Relaxed structures from a DFT study of P on O's site in Ga2O3 (C2/m); on the O site with 3 Ga at a mean 1.91 Å

They can include metastable forms, forms that only their symmetry keeps from distorting, and reference structures, such as a clean host or a free molecule. Many lattices were held, and may come from another functional. Learned potentials proposed many of the starting structures, and made any amorphous part.

A supercell with the defect (68 Ga, 101 O and 1 P atoms, charge +2, net moment 1 μB), relaxed in HSE06:
170
Lattice="-3.3507 -4.5598 -11.2842 -1.3888 -12.1593 5.641 -10.8679 6.0797 -5.6454" pbc="T T T"
Ga -13.526 1.536 -15.266
Ga -13.523 -1.502 -15.248
O -13.056 -4.552 -13.494
O -13.065 -1.515 -13.479
O -13.048 1.533 -13.501
Ga -10.172 -3.029 -12.946
Ga -10.157 0.004 -12.948
O -9.204 -4.559 -12.663
O -9.179 -1.518 -12.653
Ga -13.421 -6.065 -12.324
Ga -13.359 -3.045 -12.322
Ga -13.341 0.023 -12.329
O -5.379 -4.539 -11.715
O -11.508 -6.073 -11.641
O -11.498 -3.044 -11.634
O -11.492 -0.005 -11.646
O -7.474 -6.051 -11.094
O -13.582 -7.593 -10.929
O -13.562 -4.57 -10.914
O -7.437 -3.046 -10.932
O -13.559 -1.528 -10.91
Ga -5.502 -5.952 -10.422
Ga -11.698 -10.651 -10.231
Ga -11.721 -7.62 -10.249
Ga -11.694 -4.569 -10.228
Ga -5.557 -2.983 -10.244
Ga -11.655 -1.534 -10.235
Ga -11.667 1.518 -10.241
O -9.803 -7.66 -9.97
Ga -8.866 -6.121 -9.908
O -3.668 -6.073 -9.879
O -9.761 -4.573 -9.857
O -9.746 -1.543 -9.891
O -9.771 1.501 -9.903
Ga -8.8 -9.164 -9.618
Ga -8.742 -3.054 -9.601
Ga -8.771 -0.012 -9.623
O -12.039 -12.16 -9.067
O -12.025 -9.13 -9.083
O -12.005 -6.095 -9.084
O -5.886 -4.511 -9.107
O -12.011 -3.054 -9.073
O -5.912 -1.494 -9.073
O -12.016 -0.015 -9.093
O -11.99 3.042 -9.091
P -6.499 -7.286 -8.727
O -7.89 -6.548 -8.28
O -8.301 -12.182 -7.853
O -8.317 -9.158 -7.829
O -8.314 -3.058 -7.813
O -8.33 0.017 -7.844
Ga -5.441 -13.667 -7.304
Ga -5.455 -10.619 -7.318
Ga -11.546 -9.124 -7.318
Ga -11.55 -6.092 -7.318
Ga -5.422 -4.547 -7.326
Ga -11.543 -3.063 -7.308
Ga -5.437 -1.513 -7.305
Ga -11.533 -0.028 -7.341
Ga -11.547 3.034 -7.324
O -10.514 -7.596 -7.082
O -10.506 -4.591 -7.066
O -4.461 -12.14 -7.036
O -10.556 -10.638 -7.016
O -4.445 -3.031 -7.019
O -10.558 -1.543 -7.01
O -10.596 1.506 -6.98
O -10.59 4.562 -7
O -4.402 -9.149 -6.948
Ga -5.3 -7.59 -6.859
O -4.381 -6.016 -6.9
Ga -8.665 -13.693 -6.694
Ga -8.651 -10.694 -6.676
Ga -2.522 -3.029 -6.705
Ga -8.654 -1.477 -6.693
Ga -8.675 1.529 -6.671
Ga -8.693 -7.728 -6.561
Ga -8.699 -4.409 -6.502
O -6.777 -13.678 -6.007
O -6.776 -10.628 -5.996
O -12.877 -9.108 -6.023
O -12.88 -6.079 -6.032
O -6.805 -4.606 -6.05
O -12.882 -3.06 -6.013
O -6.783 -1.52 -6.004
O -6.788 1.522 -5.992
O -6.821 -7.614 -5.809
O -8.852 -6.074 -5.383
O -8.825 -12.163 -5.28
O -2.667 -4.539 -5.272
O -2.684 -1.519 -5.309
O -8.855 0.022 -5.269
O -8.853 3.039 -5.263
O -8.849 -9.151 -5.232
O -8.833 -2.996 -5.221
Ga -6.937 -12.144 -4.593
Ga -13.059 -7.605 -4.625
Ga -6.917 -3.01 -4.574
Ga -6.95 0.022 -4.59
Ga -6.957 3.043 -4.577
Ga -6.964 -9.125 -4.482
Ga -6.947 -6.09 -4.522
O -5.037 -15.19 -4.285
O -5.035 -12.151 -4.278
O -5.034 -9.099 -4.251
O -11.139 -7.599 -4.313
O -11.131 -4.542 -4.312
O -5.025 -3.056 -4.294
O -11.176 -1.49 -4.274
O -5.036 -0.002 -4.28
O -5.025 -6.105 -4.247
O -11.237 1.566 -4.212
Ga -4.052 -13.671 -3.987
Ga -4.049 -10.633 -3.987
Ga -10.178 -6.075 -4
Ga -4.028 -4.575 -4.009
Ga -4.038 -1.522 -4.041
Ga -10.196 0.033 -3.971
Ga -10.204 -9.133 -3.948
Ga -3.997 -7.609 -3.94
Ga -10.203 -3.004 -3.939
O -7.297 -4.552 -3.45
O -7.293 -10.649 -3.403
O -7.355 -7.586 -3.357
O -7.29 -1.504 -3.449
O -7.296 1.527 -3.427
O -3.551 -1.525 -2.28
O -3.574 -13.676 -2.224
O -3.58 -10.639 -2.217
O -9.744 -9.117 -2.185
O -3.567 -7.614 -2.181
O -9.732 -6.076 -2.227
O -3.587 -4.574 -2.223
O -9.708 -3.022 -2.191
O -3.582 1.526 -2.236
Ga -6.846 -4.555 -1.661
Ga -6.854 -1.509 -1.684
Ga -6.823 -10.645 -1.629
Ga -6.839 -7.604 -1.607
O -5.831 -12.162 -1.366
O -5.837 -9.12 -1.365
O -5.853 -6.073 -1.371
O -11.961 -4.544 -1.395
O -5.853 -3.032 -1.409
Ga -3.914 -12.161 -1.072
Ga -3.959 -6.1 -1.073
Ga -10.062 -4.558 -1.056
Ga -3.936 -3.031 -1.139
Ga -3.938 0.01 -1.142
Ga -3.923 -9.14 -1.044
Ga -10.064 -7.59 -1.043
O -2.033 -6.117 -0.416
O -8.186 -4.574 -0.375
O -2.034 -3.057 -0.362
O -8.189 -7.602 -0.338
O -4.081 -10.644 0.35
O -4.097 -4.567 0.349
O -4.085 -7.605 0.365
O -10.237 -6.08 0.355
Ga -2.182 -4.688 0.848
Ga -2.19 -10.643 1.027
Ga -2.214 -7.631 1.054
O -6.428 -9.126 1.364
O -6.426 -6.11 1.373
Ga -5.434 -10.642 1.631
Ga -5.428 -7.623 1.664
O -2.512 -12.161 2.17
O -2.533 -9.133 2.202
O -2.545 -6.053 2.178
Ga -2.053 -12.145 3.931
